Relaxed structures from a DFT study of these cases:
- interstitial Ar in Rh (Fm-3m)
- a neutral Rh vacancy in Rh (Fm-3m)
- Ar trapped at a vacancy in Rh (Fm-3m)
- Ar migration by the interstitial mechanism in Rh (Fm-3m)

They can include metastable forms, forms that only their symmetry keeps from distorting, and reference structures, such as a clean host or a free molecule. Many lattices were held, and may come from another functional. Learned potentials proposed many of the starting structures, and made any amorphous part.

A supercell (1 Ar and 108 Rh atoms), relaxed in r2SCAN:
109
Lattice="0 -11.4166 0 -11.4166 0 0 0 0 -11.4166" pbc="T T T"
Rh -7.339 -9.787 -9.784
Rh -9.786 -7.341 -9.785
Rh -3.805 -9.517 -9.516
Rh -0.025 -9.519 -9.518
Rh -5.685 -7.607 -9.518
Rh -1.905 -7.61 -9.516
Rh -7.607 -5.685 -9.518
Rh -3.799 -5.701 -9.518
Rh -0.1 -5.61 -9.518
Rh -9.517 -3.804 -9.516
Rh -5.701 -3.799 -9.518
Rh -1.924 -3.786 -9.521
Rh -7.609 -1.906 -9.516
Rh -3.785 -1.924 -9.521
Rh -0.009 -1.912 -9.518
Rh -5.609 -0.101 -9.519
Rh -9.519 -0.025 -9.518
Rh -1.911 -0.009 -9.518
Ar -8.563 -8.564 -8.562
Rh -5.684 -9.519 -7.606
Rh -1.905 -9.517 -7.609
Rh -3.804 -7.61 -7.609
Rh -0.025 -7.607 -7.606
Rh -9.519 -5.685 -7.606
Rh -1.911 -5.701 -7.606
Rh -5.609 -5.61 -7.606
Rh -7.609 -3.804 -7.608
Rh -3.786 -3.786 -7.604
Rh -0.009 -3.799 -7.606
Rh -9.517 -1.906 -7.609
Rh -5.701 -1.912 -7.606
Rh -1.924 -1.924 -7.604
Rh -0.1 -0.1 -7.606
Rh -7.607 -0.025 -7.606
Rh -3.798 -0.009 -7.606
Rh -9.785 -9.787 -7.34
Rh -7.341 -7.338 -7.34
Rh -7.607 -9.519 -5.684
Rh -3.798 -9.52 -5.7
Rh -9.519 -7.607 -5.684
Rh -1.911 -7.608 -5.7
Rh -3.785 -5.698 -5.697
Rh 0 -5.71 -5.709
Rh -9.519 -3.799 -5.7
Rh -5.697 -3.785 -5.697
Rh -1.903 -3.806 -5.7
Rh -7.607 -1.912 -5.7
Rh -3.806 -1.904 -5.7
Rh -0.012 -1.925 -5.697
Rh -5.71 0 -5.709
Rh -1.925 -0.013 -5.697
Rh -0.099 -9.52 -5.61
Rh -5.61 -7.607 -5.609
Rh -7.607 -5.61 -5.609
Rh -9.52 -0.1 -5.609
Rh -9.517 -9.517 -3.804
Rh -5.701 -9.519 -3.797
Rh -1.924 -9.522 -3.785
Rh -7.609 -7.61 -3.803
Rh -3.786 -7.605 -3.785
Rh -0.009 -7.608 -3.798
Rh -9.519 -5.701 -3.798
Rh -5.697 -5.698 -3.784
Rh -1.903 -5.701 -3.805
Rh -7.605 -3.786 -3.785
Rh -3.802 -3.802 -3.801
Rh -0.009 -3.806 -3.805
Rh -9.521 -1.924 -3.785
Rh -5.701 -1.904 -3.805
Rh -1.907 -1.907 -3.801
Rh -7.607 -0.009 -3.797
Rh -3.806 -0.009 -3.805
Rh -0.012 -0.013 -3.784
Rh -7.609 -9.517 -1.904
Rh -3.786 -9.522 -1.923
Rh -0.009 -9.52 -1.911
Rh -9.517 -7.609 -1.905
Rh -5.701 -7.607 -1.91
Rh -1.924 -7.605 -1.923
Rh -7.607 -5.701 -1.91
Rh -3.806 -5.701 -1.903
Rh -0.012 -5.698 -1.924
Rh -9.521 -3.786 -1.923
Rh -5.701 -3.806 -1.903
Rh -1.907 -3.803 -1.907
Rh -7.605 -1.924 -1.923
Rh -3.802 -1.907 -1.907
Rh -0.009 -1.904 -1.903
Rh -9.519 -0.009 -1.91
Rh -5.697 -0.012 -1.924
Rh -1.903 -0.009 -1.903
Rh -5.61 -9.52 -0.099
Rh -0.1 -7.608 -0.099
Rh -9.519 -5.61 -0.099
Rh -7.607 -0.1 -0.099
Rh -9.519 -9.519 -0.024
Rh -1.911 -9.52 -0.008
Rh -7.607 -7.608 -0.024
Rh -3.799 -7.607 -0.008
Rh -5.709 -5.71 0.001
Rh -1.925 -5.698 -0.011
Rh -7.607 -3.799 -0.008
Rh -3.806 -3.806 -0.008
Rh -0.012 -3.785 -0.012
Rh -9.519 -1.912 -0.008
Rh -5.697 -1.925 -0.011
Rh -1.903 -1.904 -0.008
Rh -3.785 -0.012 -0.011
Rh 0 0 0.001

A supercell (107 Rh atoms), relaxed in r2SCAN:
107
Lattice="0 -11.4166 0 -11.4166 0 0 0 0 -11.4166" pbc="T T T"
Rh -7.616 -9.516 -9.515
Rh -3.801 -9.516 -9.516
Rh 0 -9.546 -9.545
Rh -9.516 -7.617 -9.516
Rh -5.709 -7.611 -9.514
Rh -1.902 -7.617 -9.516
Rh -7.611 -5.709 -9.514
Rh -3.807 -5.709 -9.514
Rh 0 -5.709 -9.515
Rh -9.516 -3.801 -9.516
Rh -5.709 -3.807 -9.514
Rh -1.901 -3.801 -9.516
Rh -7.616 -1.902 -9.516
Rh -3.801 -1.902 -9.516
Rh 0 -1.872 -9.545
Rh -9.545 0 -9.545
Rh -5.709 -0.001 -9.515
Rh -1.873 -0.001 -9.545
Rh -9.516 -9.516 -7.616
Rh -5.709 -9.514 -7.61
Rh -1.902 -9.516 -7.616
Rh -7.614 -7.614 -7.614
Rh -3.803 -7.614 -7.614
Rh 0 -7.618 -7.618
Rh -9.514 -5.709 -7.611
Rh -5.709 -5.709 -7.611
Rh -1.903 -5.709 -7.61
Rh -7.614 -3.803 -7.614
Rh -3.803 -3.803 -7.614
Rh 0 -3.8 -7.618
Rh -9.516 -1.902 -7.616
Rh -5.709 -1.903 -7.611
Rh -1.901 -1.902 -7.616
Rh -7.618 -0.001 -7.618
Rh -3.8 -0.001 -7.618
Rh 0 -0.001 -7.628
Rh -7.611 -9.514 -5.709
Rh -3.807 -9.514 -5.709
Rh 0 -9.515 -5.708
Rh -9.514 -7.61 -5.709
Rh -5.709 -7.611 -5.709
Rh -1.903 -7.611 -5.708
Rh -7.611 -5.709 -5.709
Rh -3.806 -5.709 -5.709
Rh 0 -5.709 -5.709
Rh -9.514 -3.807 -5.709
Rh -5.709 -3.806 -5.709
Rh -1.903 -3.807 -5.709
Rh -7.611 -1.903 -5.709
Rh -3.807 -1.904 -5.709
Rh -0.001 -1.903 -5.709
Rh -9.515 -0.001 -5.708
Rh -5.709 -0.001 -5.709
Rh -1.902 -0.001 -5.709
Rh -9.516 -9.516 -3.801
Rh -5.709 -9.514 -3.807
Rh -1.901 -9.516 -3.801
Rh -7.614 -7.614 -3.803
Rh -3.803 -7.615 -3.803
Rh 0 -7.618 -3.8
Rh -9.514 -5.709 -3.807
Rh -5.709 -5.709 -3.806
Rh -1.903 -5.709 -3.807
Rh -7.614 -3.803 -3.803
Rh -3.803 -3.803 -3.803
Rh 0 -3.8 -3.8
Rh -9.516 -1.902 -3.801
Rh -5.709 -1.903 -3.807
Rh -1.901 -1.902 -3.801
Rh -7.618 -0.001 -3.8
Rh -3.8 -0.001 -3.8
Rh 0 0 -3.788
Rh -7.616 -9.516 -1.901
Rh -3.801 -9.516 -1.901
Rh 0 -9.545 -1.872
Rh -9.516 -7.616 -1.901
Rh -5.709 -7.611 -1.903
Rh -1.901 -7.616 -1.902
Rh -7.611 -5.709 -1.903
Rh -3.807 -5.709 -1.903
Rh 0 -5.709 -1.902
Rh -9.516 -3.801 -1.901
Rh -5.709 -3.807 -1.903
Rh -1.901 -3.801 -1.901
Rh -7.616 -1.902 -1.902
Rh -3.801 -1.902 -1.901
Rh 0 -1.873 -1.873
Rh -9.545 0 -1.872
Rh -5.709 -0.001 -1.902
Rh -1.873 -0.001 -1.873
Rh -9.545 -9.545 0
Rh -5.709 -9.515 0
Rh -1.873 -9.545 0
Rh -7.618 -7.618 0
Rh -3.8 -7.618 0
Rh -0.001 -7.629 0
Rh -9.515 -5.709 0
Rh -5.709 -5.709 0
Rh -1.902 -5.709 0
Rh -7.618 -3.8 0
Rh -3.8 -3.8 0
Rh 0 -3.788 0
Rh -9.545 -1.872 0
Rh -5.709 -1.903 0
Rh -1.873 -1.873 0
Rh -7.629 -0.001 0
Rh -3.789 -0.001 0

A supercell (1 Ar and 107 Rh atoms), relaxed in r2SCAN:
108
Lattice="0 -11.4166 0 -11.4166 0 0 0 0 -11.4166" pbc="T T T"
Rh -7.602 -9.51 -9.509
Rh -3.815 -9.51 -9.509
Rh 0 -9.458 -9.458
Rh -9.508 -7.603 -9.509
Rh -5.708 -7.608 -9.511
Rh -1.909 -7.603 -9.509
Rh -7.607 -5.71 -9.511
Rh -3.81 -5.71 -9.511
Rh 0 -5.71 -9.515
Rh -9.508 -3.817 -9.509
Rh -5.708 -3.811 -9.511
Rh -1.909 -3.816 -9.509
Rh 0 -1.962 -9.458
Rh -7.602 -1.91 -9.509
Rh -3.815 -1.91 -9.509
Rh -9.457 -0.002 -9.458
Rh -5.709 -0.001 -9.515
Rh -1.959 -0.001 -9.458
Rh -9.508 -9.509 -7.603
Rh -5.708 -9.512 -7.608
Rh -1.909 -9.509 -7.603
Rh -7.608 -7.609 -7.608
Rh -3.809 -7.609 -7.608
Rh 0 -7.602 -7.601
Rh -9.511 -5.71 -7.607
Rh -5.708 -5.71 -7.609
Rh -1.906 -5.71 -7.607
Rh -7.608 -3.81 -7.609
Rh -3.809 -3.81 -7.609
Rh 0 -3.818 -7.601
Rh -9.508 -1.91 -7.603
Rh -5.708 -1.907 -7.607
Rh -1.908 -1.909 -7.603
Rh -7.6 -0.002 -7.601
Rh -3.816 -0.002 -7.602
Rh 0 -0.001 -7.632
Rh -7.607 -9.511 -5.709
Rh -3.81 -9.511 -5.709
Rh 0 -9.515 -5.709
Rh -9.511 -7.608 -5.709
Rh -5.709 -7.61 -5.709
Rh -1.906 -7.608 -5.709
Rh -7.608 -5.71 -5.709
Rh -3.808 -5.71 -5.709
Rh 0 -5.709 -5.708
Rh -9.51 -3.811 -5.709
Rh -5.708 -3.81 -5.709
Rh -1.907 -3.811 -5.709
Rh -7.607 -1.908 -5.709
Rh -3.81 -1.908 -5.709
Rh 0 -1.904 -5.71
Rh -9.514 -0.001 -5.709
Rh -5.708 -0.001 -5.709
Rh -1.903 -0.001 -5.709
Rh -9.508 -9.509 -3.816
Rh -5.709 -9.511 -3.81
Rh -1.909 -9.509 -3.816
Rh -7.608 -7.609 -3.81
Rh -3.809 -7.609 -3.81
Rh 0 -7.602 -3.817
Rh -9.51 -5.71 -3.811
Rh -5.709 -5.71 -3.81
Rh -1.907 -5.71 -3.811
Rh -7.608 -3.811 -3.81
Rh -3.809 -3.81 -3.81
Rh 0 -3.817 -3.817
Rh -9.508 -1.91 -3.816
Rh -5.708 -1.908 -3.811
Rh -1.909 -1.91 -3.816
Rh -7.601 -0.001 -3.817
Rh -3.816 -0.001 -3.817
Rh 0 -0.001 -3.788
Rh 0 -9.458 -1.961
Rh 0 -1.962 -1.961
Rh -9.457 -0.002 -1.962
Rh -1.96 -0.001 -1.961
Rh -7.602 -9.509 -1.909
Rh -3.815 -9.509 -1.909
Rh -9.508 -7.603 -1.909
Rh -5.709 -7.608 -1.907
Rh -1.909 -7.603 -1.909
Rh -7.607 -5.71 -1.907
Rh -3.81 -5.71 -1.907
Rh 0 -5.71 -1.903
Rh -9.508 -3.817 -1.909
Rh -5.708 -3.811 -1.907
Rh -1.909 -3.817 -1.909
Rh -7.602 -1.91 -1.91
Rh -3.815 -1.91 -1.91
Rh -5.708 -0.001 -1.903
Rh -9.457 -9.458 0
Rh -5.708 -9.515 -0.001
Rh -1.96 -9.458 -0.001
Rh -7.6 -7.602 -0.001
Rh -3.816 -7.602 -0.001
Rh 0 -7.632 -0.001
Rh -9.514 -5.71 -0.001
Rh -5.708 -5.709 0
Rh -1.903 -5.71 -0.001
Rh -7.6 -3.818 -0.001
Rh -3.816 -3.817 -0.001
Rh 0 -3.788 -0.001
Rh -9.456 -1.962 -0.001
Rh -1.959 -1.961 -0.001
Rh -5.708 -1.904 -0.001
Ar -11.414 -0.001 -0.001
Rh -7.631 -0.001 -0.001
Rh -3.786 -0.001 -0.001
